Relaxed surfaces of PdPt3Sn4S4 (P-1)

Miller indices refer to the conventional cell with roughly a = 6.1 Å, b = 6.2 Å, c = 12.2 Å, alpha = 90.0°, beta = 90.0°, gamma = 90.0°. A slab's termination, or an adsorbate's site, needn't be the most stable one. Unless it was free, the lattice is the bulk crystal's, which may come from another functional.

A (001) slab (2 Pd, 6 Pt, 8 S and 8 Sn atoms), relaxed in r2SCAN+rVV10:
24
Lattice="6.1431 0 0 -0.0233 6.1934 0 0 0 24.9743" pbc="T T F"
S 5.351 1.002 7.197
S 3.858 4.062 7.17
Pt 3.228 1.883 7.897
Pd 5.996 4.991 7.871
Sn 0.742 2.583 8.433
Sn 2.361 5.651 8.437
Sn 3.823 2.766 10.285
Sn 5.435 5.874 10.268
Pt 0.105 2.044 10.966
Pt 3.016 5.129 10.966
S 2.321 1.216 11.6
S 0.801 4.322 11.595
S 5.398 1.984 13.379
S 3.877 5.089 13.374
Pt 3.182 1.176 14.008
Pt 6.093 4.261 14.008
Sn 0.763 0.432 14.706
Sn 2.375 3.54 14.689
Sn 3.837 0.654 16.538
Sn 5.456 3.722 16.542
Pd 0.203 1.314 17.104
Pt 2.971 4.423 17.077
S 2.34 2.243 17.805
S 0.847 5.303 17.778

A (001) slab with CO added as an adsorbate (1 C, 1 O, 2 Pd, 6 Pt, 8 S and 8 Sn atoms), relaxed in r2SCAN+rVV10 with the first 12 atoms held:
26
Lattice="6.1431 0 0 -0.0233 6.1934 0 0 0 24.9743" pbc="T T F"
S 5.351 1.002 5.947
S 3.858 4.062 5.92
Pt 3.228 1.883 6.647
Pd 5.996 4.991 6.621
Sn 0.742 2.583 7.183
Sn 2.361 5.651 7.187
Sn 3.823 2.766 9.035
Sn 5.435 5.874 9.018
Pt 0.105 2.044 9.716
Pt 3.016 5.129 9.716
S 0.801 4.322 10.345
S 2.321 1.216 10.35
S 5.388 1.972 12.114
S 3.865 5.069 12.099
Pt 3.162 1.175 12.739
Pt 6.112 4.232 12.725
Sn 0.759 0.412 13.394
Sn 2.407 3.569 13.531
Sn 3.848 0.636 15.231
Sn 5.531 3.641 15.233
Pd 0.221 1.234 15.822
Pt 3.091 4.367 16.013
S 0.819 5.223 16.507
S 2.362 2.075 16.635
C 3.72 4.794 17.799
O 4.049 5.027 18.86

A (001) slab with CO added as an adsorbate (1 C, 1 O, 2 Pd, 6 Pt, 8 S and 8 Sn atoms), relaxed in r2SCAN+rVV10 with the first 12 atoms held:
26
Lattice="6.1431 0 0 -0.0233 6.1934 0 0 0 24.9743" pbc="T T F"
S 5.351 1.002 5.947
S 3.858 4.062 5.92
Pt 3.228 1.883 6.647
Pd 5.996 4.991 6.621
Sn 0.742 2.583 7.183
Sn 2.361 5.651 7.187
Sn 3.823 2.766 9.035
Sn 5.435 5.874 9.018
Pt 0.105 2.044 9.716
Pt 3.016 5.129 9.716
S 0.801 4.322 10.345
S 2.321 1.216 10.35
S 5.408 1.963 12.105
S 3.887 5.073 12.113
Pt 3.169 1.144 12.73
Pt 6.113 4.256 12.741
Sn 2.381 3.515 13.39
Sn 0.735 0.455 13.53
Sn 3.78 0.555 15.234
Sn 5.459 3.682 15.242
Pt 2.966 4.321 15.809
Pd 0.099 1.231 16.014
S 2.372 2.138 16.537
S 0.841 5.123 16.608
C 5.603 1.657 17.86
O 5.336 1.896 18.933

A (001) slab (2 Pd, 6 Pt, 8 S and 8 Sn atoms), relaxed in HSE06+D4 with the first 12 atoms held:
24
Lattice="6.1431 0 0 -0.0233 6.1934 0 0 0 24.9743" pbc="T T F"
S 5.351 1.002 5.947
S 3.858 4.062 5.92
Pt 3.228 1.883 6.647
Pd 5.996 4.991 6.621
Sn 0.742 2.583 7.183
Sn 2.361 5.651 7.187
Sn 3.823 2.766 9.035
Sn 5.435 5.874 9.018
Pt 0.105 2.044 9.716
Pt 3.016 5.129 9.716
S 0.801 4.322 10.345
S 2.321 1.216 10.35
S 5.403 2 12.106
S 3.874 5.107 12.098
Pt 3.192 1.199 12.691
Pt 6.086 4.282 12.688
Sn 0.781 0.436 13.396
Sn 2.363 3.549 13.377
Sn 3.859 0.737 15.204
Sn 5.444 3.797 15.205
Pt 2.978 4.517 15.735
Pd 0.206 1.41 15.764
S 2.337 2.346 16.396
S 0.858 5.406 16.354

A (001) slab with CO added as an adsorbate (1 C, 1 O, 2 Pd, 6 Pt, 8 S and 8 Sn atoms), relaxed in HSE06+D4 with the first 12 atoms held:
26
Lattice="6.1431 0 0 -0.0233 6.1934 0 0 0 24.9743" pbc="T T F"
S 5.351 1.002 5.947
S 3.858 4.062 5.92
Pt 3.228 1.883 6.647
Pd 5.996 4.991 6.621
Sn 0.742 2.583 7.183
Sn 2.361 5.651 7.187
Sn 3.823 2.766 9.035
Sn 5.435 5.874 9.018
Pt 0.105 2.044 9.716
Pt 3.016 5.129 9.716
S 0.801 4.322 10.345
S 2.321 1.216 10.35
S 5.391 1.976 12.093
S 3.867 5.081 12.069
Pt 3.165 1.182 12.677
Pt 6.105 4.239 12.66
Sn 0.769 0.407 13.346
Sn 2.402 3.574 13.466
Sn 3.855 0.67 15.157
Sn 5.515 3.67 15.153
Pd 0.218 1.281 15.755
Pt 3.083 4.402 15.924
S 0.833 5.271 16.355
S 2.36 2.125 16.518
C 3.713 4.816 17.711
O 4.048 5.031 18.766
